Relaxed structures: AlP

In AlP, a fraction x of the Al atoms was replaced by In. Every composition used one cell of 12 atoms with 6 of these sites, and the atoms and the lattice relaxed.

AlP (P63/mmc), relaxed in vdW-DF3-opt2 (Quantum ESPRESSO):
{"group": "P6_3/mmc", "cell": {"a": 3.606, "c": 5.775}, "sites": [["Al", "2a", 0, 0, 0], ["P", "2c", "1/3", "2/3", 0.25]]}

Al2InP3 (P6322), relaxed in r2SCAN (our DFT code):
{"group": "P6_322", "cell": {"a": 6.405, "c": 6.023}, "sites": [["Al", "2b", 0, 0, 0.25], ["Al", "2d", "1/3", "2/3", 0.75], ["In", "2c", "1/3", "2/3", 0.25], ["P", "6g", 0, 0.3204, 0]]}

Al2InP3 (P6322), relaxed in PBEsol (our DFT code):
{"group": "P6_322", "cell": {"a": 6.34, "c": 6.07}, "sites": [["Al", "2b", 0, 0, 0.25], ["Al", "2d", "1/3", "2/3", 0.75], ["In", "2c", "1/3", "2/3", 0.25], ["P", "6g", 0, 0.32, 0]]}

Al2InP3 (P6322), relaxed in LDA (VASP):
{"group": "P6_322", "cell": {"a": 6.307, "c": 6.042}, "sites": [["Al", "2b", 0, 0, 0.25], ["Al", "2d", "1/3", "2/3", 0.75], ["In", "2c", "1/3", "2/3", 0.25], ["P", "6g", 0, 0.3203, 0]]}

Al2InP3 (P6322), relaxed in vdW-DF3-opt2 (Quantum ESPRESSO):
{"group": "P6_322", "cell": {"a": 6.392, "c": 6.122}, "sites": [["Al", "2b", 0, 0, 0.25], ["Al", "2d", "1/3", "2/3", 0.75], ["In", "2c", "1/3", "2/3", 0.25], ["P", "6g", 0, 0.3202, 0]]}

Al2InP3 (P6322), relaxed in HSE06 (our DFT code):
{"group": "P6_322", "cell": {"a": 6.388, "c": 6.004}, "sites": [["Al", "2b", 0, 0, 0.25], ["Al", "2d", "1/3", "2/3", 0.75], ["In", "2c", "1/3", "2/3", 0.25], ["P", "6g", 0, 0.3208, 0]]}

AlIn2P3 (P6322), unstable to distortion according to a learned potential, relaxed in r2SCAN (our DFT code):
{"group": "P6_322", "cell": {"a": 6.534, "c": 6.332}, "sites": [["Al", "2c", "1/3", "2/3", 0.25], ["In", "2b", 0, 0, 0.25], ["In", "2d", "1/3", "2/3", 0.75], ["P", "6g", 0, 0.3447, 0]]}

AlIn2P3 (P6322), unstable to distortion according to a learned potential, relaxed in PBEsol (our DFT code):
{"group": "P6_322", "cell": {"a": 6.474, "c": 6.342}, "sites": [["Al", "2c", "1/3", "2/3", 0.25], ["In", "2b", 0, 0, 0.25], ["In", "2d", "1/3", "2/3", 0.75], ["P", "6g", 0, 0.3449, 0]]}

AlIn2P3 (P6322), unstable to distortion according to a learned potential, relaxed in LDA (VASP):
{"group": "P6_322", "cell": {"a": 6.436, "c": 6.308}, "sites": [["Al", "2c", "1/3", "2/3", 0.25], ["In", "2b", 0, 0, 0.25], ["In", "2d", "1/3", "2/3", 0.75], ["P", "6g", 0, 0.3446, 0]]}

AlIn2P3 (P6322), unstable to distortion according to a learned potential, relaxed in vdW-DF3-opt2 (Quantum ESPRESSO):
{"group": "P6_322", "cell": {"a": 6.532, "c": 6.397}, "sites": [["Al", "2c", "1/3", "2/3", 0.25], ["In", "2b", 0, 0, 0.25], ["In", "2d", "1/3", "2/3", 0.75], ["P", "6g", 0, 0.3452, 0]]}

AlIn2P3 (P6322), unstable to distortion according to a learned potential, relaxed in HSE06 (our DFT code):
{"group": "P6_322", "cell": {"a": 6.521, "c": 6.3}, "sites": [["Al", "2d", "1/3", "2/3", 0.75], ["In", "2b", 0, 0, 0.25], ["In", "2c", "1/3", "2/3", 0.25], ["P", "6g", 0, 0.3445, 0.5]]}

AlIn5P6 (P-31m), unstable to distortion according to a learned potential, relaxed in PBEsol (our DFT code):
{"group": "P-31m", "cell": {"a": 6.537, "c": 6.453}, "sites": [["Al", "1b", 0, 0, 0.5], ["In", "1a", 0, 0, 0], ["In", "2c", "1/3", "2/3", 0], ["In", "2d", "1/3", "2/3", 0.5], ["P", "6k", 0, 0.3201, 0.2603]]}

AlIn5P6 (P-31m), unstable to distortion according to a learned potential, relaxed in LDA (VASP):
{"group": "P-31m", "cell": {"a": 6.497, "c": 6.411}, "sites": [["Al", "1b", 0, 0, 0.5], ["In", "1a", 0, 0, 0], ["In", "2c", "1/3", "2/3", 0], ["In", "2d", "1/3", "2/3", 0.5], ["P", "6k", 0, 0.3205, 0.26]]}

AlIn5P6 (P-31m), unstable to distortion according to a learned potential, relaxed in vdW-DF3-opt2 (Quantum ESPRESSO):
{"group": "P-31m", "cell": {"a": 6.595, "c": 6.516}, "sites": [["Al", "1b", 0, 0, 0.5], ["In", "1a", 0, 0, 0], ["In", "2c", "1/3", "2/3", 0], ["In", "2d", "1/3", "2/3", 0.5], ["P", "6k", 0, 0.3197, 0.261]]}

AlIn5P6 (P-31m), unstable to distortion according to a learned potential, relaxed in HSE06 (our DFT code):
{"group": "P-31m", "cell": {"a": 6.585, "c": 6.418}, "sites": [["Al", "1b", 0, 0, 0.5], ["In", "1a", 0, 0, 0], ["In", "2c", "1/3", "2/3", 0], ["In", "2d", "1/3", "2/3", 0.5], ["P", "6k", 0, 0.3204, 0.2599]]}

InP (P63/mmc), relaxed in LDA (VASP):
{"group": "P6_3/mmc", "cell": {"a": 3.79, "c": 6.509}, "sites": [["In", "2a", 0, 0, 0], ["P", "2d", "1/3", "2/3", 0.75]]}

InP (P63/mmc), relaxed in vdW-DF3-opt2 (Quantum ESPRESSO):
{"group": "P6_3/mmc", "cell": {"a": 3.85, "c": 6.617}, "sites": [["In", "2a", 0, 0, 0], ["P", "2d", "1/3", "2/3", 0.75]]}

InP (P63/mmc), relaxed in HSE06 (our DFT code):
{"group": "P6_3/mmc", "cell": {"a": 3.841, "c": 6.538}, "sites": [["In", "2a", 0, 0, 0], ["P", "2d", "1/3", "2/3", 0.75]]}
